Relaxed surfaces of Fe6ZnInN2 (Fm-3m)

Miller indices refer to the conventional cell with roughly a = 7.6 Å. A slab's termination, or an adsorbate's site, needn't be the most stable one. Unless it was free, the lattice is the bulk crystal's, which may come from another functional.

A (111) slab (18 Fe, 3 In, 6 N and 3 Zn atoms, net moment 30.6 μB), relaxed in PBEsol with the first 10 atoms held:
30
Lattice="5.3291 0 0 -2.6646 4.6152 0 0 0 26.3059" pbc="T T F"
N 0 0 11.521
Fe 1.332 0.769 12.609
Fe 3.997 0.769 12.609
Zn 0 3.077 12.609
Fe 2.665 3.077 12.609
N 2.665 1.538 13.697
In 0 0 14.785
Fe 2.665 0 14.785
Fe -1.332 2.308 14.785
Fe 1.332 2.308 14.785
N 2.665 1.538 7.377
Fe -1.315 2.318 8.201
Fe 1.315 2.318 8.201
Fe 0 4.595 8.201
Zn 0 0 8.286
N 0 3.077 9.348
In 2.665 1.538 10.411
Fe 0 1.554 10.438
Fe -1.319 3.838 10.438
Fe 1.319 3.838 10.438
N 0 3.077 15.898
Zn 2.665 1.538 16.846
Fe 0 1.523 16.97
Fe -1.346 3.854 16.97
Fe 1.346 3.854 16.97
N 0 0 18.1
Fe 1.465 0.846 18.947
Fe 3.864 0.846 18.947
Fe 2.665 2.923 18.947
In 0 3.077 19.548

A (100) slab (18 Fe, 3 In, 6 N and 3 Zn atoms, net moment 29.5 μB), relaxed in PBEsol with the first 10 atoms held:
30
Lattice="5.3291 0 0 0 5.3291 0 0 0 23.7607" pbc="T T F"
N 2.665 0 10.938
Fe 1.332 1.332 10.938
Fe 3.997 1.332 10.938
N 0 2.665 10.938
Fe 1.332 3.997 10.938
Fe 3.997 3.997 10.938
In 0 0 12.822
Fe 2.665 0 12.822
Fe 0 2.665 12.822
Zn 2.665 2.665 12.822
N 2.665 0 7.11
N 0 2.665 7.11
Fe 1.243 1.243 7.293
Fe 4.086 1.243 7.293
Fe 1.243 4.086 7.293
Fe 4.086 4.086 7.293
Fe 2.665 0 9.03
Fe 0 2.665 9.03
In 2.665 2.665 9.029
Zn 0 0 9.148
N 2.665 0 14.712
Fe 1.372 1.372 14.722
Fe 3.958 1.372 14.722
N 0 2.665 14.712
Fe 1.372 3.958 14.722
Fe 3.958 3.958 14.722
Zn 0 0 16.536
Fe 2.665 0 16.496
Fe 0 2.665 16.496
In 2.665 2.665 16.969

A (311) slab (30 Fe, 5 In, 10 N and 5 Zn atoms, net moment 49.3 μB), relaxed in PBEsol with the first 20 atoms held:
50
Lattice="5.3291 0 0 -2.6646 8.8374 0 0 0 26.2699" pbc="T T F"
Fe 1.332 0.402 11.147
Fe 3.997 0.402 11.147
Zn 0 4.82 11.147
Fe 2.665 4.82 11.147
N 0 1.607 11.715
Fe 1.332 2.812 12.283
Fe 3.997 2.812 12.283
Fe 0 7.231 12.283
In 2.665 7.231 12.283
N 2.665 4.017 12.851
Fe 0 0.803 13.419
Zn 2.665 0.803 13.419
Fe -1.332 5.222 13.419
Fe 1.332 5.222 13.419
N 0 6.427 13.987
In 0 3.214 14.555
Fe 2.665 3.214 14.555
Fe -1.332 7.632 14.555
Fe 1.332 7.632 14.555
N 0 0 15.123
N 2.665 1.104 7.408
Fe 1.222 1.918 7.951
Fe 4.107 1.918 7.951
N 0 3.298 8.271
Fe 2.665 0.042 8.871
Zn 2.665 8.787 8.939
Fe -1.28 4.436 9.007
Fe 1.28 4.436 9.007
N 2.665 5.613 9.37
Fe 0 2.444 10.04
Fe -1.349 6.805 9.973
Fe 1.349 6.805 9.973
In 2.665 2.432 10.056
N 0 7.987 10.551
Zn 2.665 5.618 15.575
Fe 1.372 1.155 15.7
Fe 3.957 1.155 15.7
Fe 0 5.649 15.684
N 2.665 2.418 16.245
Fe 1.324 3.671 16.785
Fe 4.005 3.671 16.785
Fe 2.665 7.915 16.778
In 0 8.159 17.314
N 0 4.882 17.427
Fe -1.473 6.015 17.729
Fe 1.473 6.015 17.729
Zn 0 1.453 17.897
Fe 2.665 1.934 17.977
Fe 0 3.704 18.83
In 2.665 4.214 19.351

A (331) slab (36 Fe, 6 In, 12 N and 6 Zn atoms, net moment 62 μB), relaxed in PBEsol with the first 21 atoms held:
60
Lattice="5.3291 0 0 2.6646 11.6146 0 0 0 25.5785" pbc="T T F"
N 5.329 3.668 11.06
In 2.665 1.834 11.493
Fe 5.329 1.834 11.493
Fe 3.997 7.641 11.493
Fe 6.661 7.641 11.493
N 0 0 11.925
Fe 1.332 3.973 12.357
Fe 3.997 3.973 12.357
Fe 2.665 9.781 12.357
Zn 5.329 9.781 12.357
N 2.665 7.947 12.789
Fe 1.332 0.306 13.222
Fe 3.997 0.306 13.222
Fe 2.665 6.113 13.222
In 5.329 6.113 13.222
N 2.665 4.279 13.654
Fe 2.665 2.445 14.086
Zn 5.329 2.445 14.086
Fe 3.997 8.252 14.086
Fe 6.661 8.252 14.086
N 2.665 0.611 14.518
Fe 1.178 2.681 7.436
Fe 4.151 2.681 7.436
In 5.329 5.075 7.633
Fe 2.665 4.919 8.293
N 2.665 2.975 8.473
Zn 5.329 1.083 8.936
Fe 2.665 1.142 8.995
Fe 3.884 6.861 9.047
Fe 6.774 6.861 9.047
In 2.665 9.203 9.415
N 5.329 10.974 9.351
Fe 1.362 3.38 9.799
Fe 3.967 3.38 9.799
Fe 5.329 9.242 9.916
N 5.329 7.399 10.153
Fe 5.329 5.52 10.619
Fe 3.992 11.228 10.614
Fe 6.667 11.228 10.614
Zn 2.665 5.467 10.747
In 2.665 10.4 14.945
Fe 5.329 10.357 14.945
Fe 1.336 4.561 14.987
Fe 3.994 4.561 14.987
N 5.329 8.508 15.391
Fe 1.306 0.994 15.77
Fe 4.023 0.994 15.77
Zn 2.665 6.664 15.792
Fe 5.329 6.652 15.848
N 5.329 4.884 16.256
Fe 5.329 3.095 16.491
Fe 3.941 8.735 16.647
Fe 6.717 8.735 16.647
In 2.665 3.31 16.969
N 5.329 1.371 17.108
Zn 5.329 10.868 17.494
Fe 2.665 11.017 17.49
N 2.665 9.298 17.741
Fe 1.465 1.302 18.232
Fe 3.864 1.302 18.232

A (211) slab (42 Fe, 7 In, 14 N and 7 Zn atoms, net moment 70.5 μB), relaxed in PBEsol with the first 30 atoms held:
70
Lattice="5.3291 0 0 0 13.0537 0 0 0 25.8779" pbc="T T F"
Zn 0 0 11.016
Fe 2.665 0 11.016
N 0 3.263 11.016
In 0 6.527 11.016
Fe 2.665 6.527 11.016
N 0 9.79 11.016
Fe 1.332 4.351 11.785
Fe 3.997 4.351 11.785
Fe 1.332 10.878 11.785
Fe 3.997 10.878 11.785
Fe 0 2.176 12.554
In 2.665 2.176 12.554
N 2.665 5.439 12.554
Fe 0 8.702 12.554
Zn 2.665 8.702 12.554
N 2.665 11.966 12.554
Fe 1.332 0 13.324
Fe 3.997 0 13.324
Fe 1.332 6.527 13.324
Fe 3.997 6.527 13.324
N 0 1.088 14.093
Zn 0 4.351 14.093
Fe 2.665 4.351 14.093
N 0 7.615 14.093
In 0 10.878 14.093
Fe 2.665 10.878 14.093
Fe 1.332 2.176 14.862
Fe 3.997 2.176 14.862
Fe 1.332 8.702 14.862
Fe 3.997 8.702 14.862
In 0 2.016 7.519
Fe 1.452 4.299 7.51
Fe 3.878 4.299 7.51
N 0 5.493 7.922
Fe 2.665 2.33 8.065
Fe 1.385 6.395 8.804
Fe 3.944 6.395 8.804
Fe 1.208 0.008 8.865
Fe 4.121 0.008 8.865
In 2.665 10.835 9.081
N 2.665 1.063 9.449
N 2.665 7.6 9.42
Fe 0 4.375 9.503
Fe 0 11.042 9.571
Zn 2.665 4.324 9.654
Fe 1.329 2.15 10.237
Fe 4 2.15 10.237
Fe 1.418 8.742 10.274
Fe 3.912 8.742 10.274
N 2.665 3.262 15.621
In 2.665 6.529 15.621
Fe 0 6.566 15.618
N 2.665 9.782 15.616
Zn 2.665 0.058 15.671
Fe 0 13.033 15.692
Fe 1.29 4.354 16.346
Fe 4.039 4.354 16.346
Fe 1.381 10.946 16.385
Fe 3.948 10.946 16.385
N 0 11.835 17.003
Zn 0 8.803 17.126
Fe 2.665 2.448 17.208
N 0 5.471 17.156
Fe 2.665 8.743 17.201
In 0 1.918 17.433
Fe 1.253 6.699 17.858
Fe 4.076 6.699 17.858
Fe 0 4.279 18.48
N 2.665 7.496 18.496
Zn 2.665 4.548 18.572

A (110) slab (24 Fe, 4 In, 8 N and 4 Zn atoms, net moment 41.2 μB), relaxed in PBEsol:
40
Lattice="5.3291 0 0 0 7.5366 0 0 0 24.9983" pbc="T T F"
Fe 1.462 2.068 7.391
Fe 3.867 2.068 7.391
In 2.665 7.363 8.142
N 0 1.791 8.482
Fe 0 3.824 8.535
Zn 2.665 3.897 8.533
N 0 5.653 8.518
Fe 0 7.473 8.675
Fe 1.333 5.713 9.811
Fe 3.996 5.713 9.811
Fe 1.297 1.781 9.868
Fe 4.032 1.781 9.868
N 2.665 1.858 11.145
Fe 2.665 7.514 11.105
In 0 3.756 11.167
Fe 2.665 3.757 11.16
N 2.665 5.643 11.17
Zn 0 7.507 11.217
Fe 1.339 1.868 12.51
Fe 3.99 1.868 12.51
Fe 1.325 5.636 12.488
Fe 4.004 5.636 12.488
N 0 1.875 13.828
Zn 2.665 3.739 13.781
Fe 0 7.525 13.838
In 2.665 7.524 13.831
Fe 0 3.745 13.893
N 0 5.626 13.853
Fe 1.368 5.549 15.131
Fe 3.962 5.549 15.131
Fe 1.332 1.945 15.187
Fe 3.997 1.945 15.187
Fe 2.665 3.705 16.324
Zn 0 0.129 16.465
Fe 2.665 0.056 16.463
N 2.665 1.885 16.48
N 2.665 5.559 16.516
In 0 3.595 16.856
Fe 1.202 5.836 17.608
Fe 4.127 5.836 17.608

A (210) slab (42 Fe, 7 In, 14 N and 7 Zn atoms, net moment 69.2 μB), relaxed in PBEsol with the first 26 atoms held:
70
Lattice="7.5366 0 0 -3.7683 8.4261 0 0 0 26.1366" pbc="T T F"
Fe 0 0.843 11.383
N 1.884 0.843 11.383
Fe 3.768 0.843 11.383
N 5.652 0.843 11.383
Fe -1.884 5.056 11.383
Fe 1.884 5.056 11.383
Fe 1.884 2.528 12.226
Fe 5.652 2.528 12.226
Zn 0 6.741 12.226
In 3.768 6.741 12.226
Fe 1.884 0 13.068
Fe 5.652 0 13.068
N -1.884 4.213 13.068
Fe 0 4.213 13.068
N 1.884 4.213 13.068
Fe 3.768 4.213 13.068
Zn 0 1.685 13.911
In 3.768 1.685 13.911
Fe -1.884 5.898 13.911
Fe 1.884 5.898 13.911
Fe 1.884 3.37 14.754
Fe 5.652 3.37 14.754
N -1.884 7.584 14.754
Fe 0 7.584 14.754
N 1.884 7.584 14.754
Fe 3.768 7.584 14.754
Fe 5.826 0.817 7.56
N 5.628 2.628 7.938
N 1.91 2.648 8.047
Fe 0.045 2.568 8.106
Fe -2.559 6.574 8.079
Fe 2.378 6.848 8.096
Fe 3.756 2.527 8.201
In -0.19 8.254 8.382
Zn 0.155 0.158 8.922
Fe 5.529 4.159 8.927
Fe 2.038 4.142 9.036
N 1.883 5.887 9.622
Fe 1.992 1.726 9.695
Fe 5.573 1.745 9.719
N -1.867 5.871 9.657
Fe 0.005 5.916 9.728
Fe 3.757 5.735 9.821
Fe -1.824 7.588 10.483
Fe 1.82 7.604 10.484
Zn 3.783 3.339 10.647
In 0.001 3.381 10.55
Zn 3.778 5.036 15.547
Fe 1.806 0.798 15.63
Fe 5.719 0.821 15.645
In -0.008 5.044 15.593
Fe 0.006 2.477 16.343
N 1.891 2.489 16.437
N 5.661 2.532 16.406
Fe 3.772 2.582 16.415
Fe -1.962 6.685 16.437
Fe 1.962 6.689 16.427
Fe 1.924 4.24 17.219
Zn 3.924 0.042 17.298
Fe -1.891 4.249 17.391
In 7.349 0.067 17.693
Fe 2.014 1.631 18.038
Fe 3.759 5.823 17.951
Fe 5.536 1.966 18.099
Fe 0.058 5.895 18.051
N 1.914 5.853 18.094
N -1.908 5.9 18.201
Fe -1.71 7.686 18.619
Zn 0.118 3.263 18.721
In 3.598 3.377 19.173

A (110) slab (24 Fe, 4 In, 8 N and 4 Zn atoms, net moment 39 μB), relaxed in PBEsol with the first 20 atoms held:
40
Lattice="5.3291 0 0 0 7.5366 0 0 0 23.666" pbc="T T F"
Fe 1.332 1.884 9.835
Fe 3.997 1.884 9.835
Fe 1.332 5.652 9.835
Fe 3.997 5.652 9.835
Fe 0 0 11.167
In 2.665 0 11.167
N 0 1.884 11.167
Fe 0 3.768 11.167
Zn 2.665 3.768 11.167
N 0 5.652 11.167
Fe 1.332 1.884 12.499
Fe 3.997 1.884 12.499
Fe 1.332 5.652 12.499
Fe 3.997 5.652 12.499
Zn 0 0 13.831
Fe 2.665 0 13.831
N 2.665 1.884 13.831
In 0 3.768 13.831
Fe 2.665 3.768 13.831
N 2.665 5.652 13.831
Fe 1.248 1.487 7.288
Fe 4.081 1.487 7.288
Fe 1.248 6.049 7.288
Fe 4.081 6.049 7.288
In 0 3.768 7.951
N 2.665 1.902 8.442
N 2.665 5.634 8.442
Fe 2.665 0 8.571
Fe 2.665 3.768 8.562
Zn 0 0 8.738
Fe 1.339 1.84 15.226
Fe 3.99 1.84 15.226
Fe 1.339 5.697 15.226
Fe 3.99 5.697 15.226
Zn 2.665 3.768 16.319
Fe 0 0 16.357
Fe 0 3.768 16.386
N 0 1.887 16.479
N 0 5.649 16.479
In 2.665 0 16.704
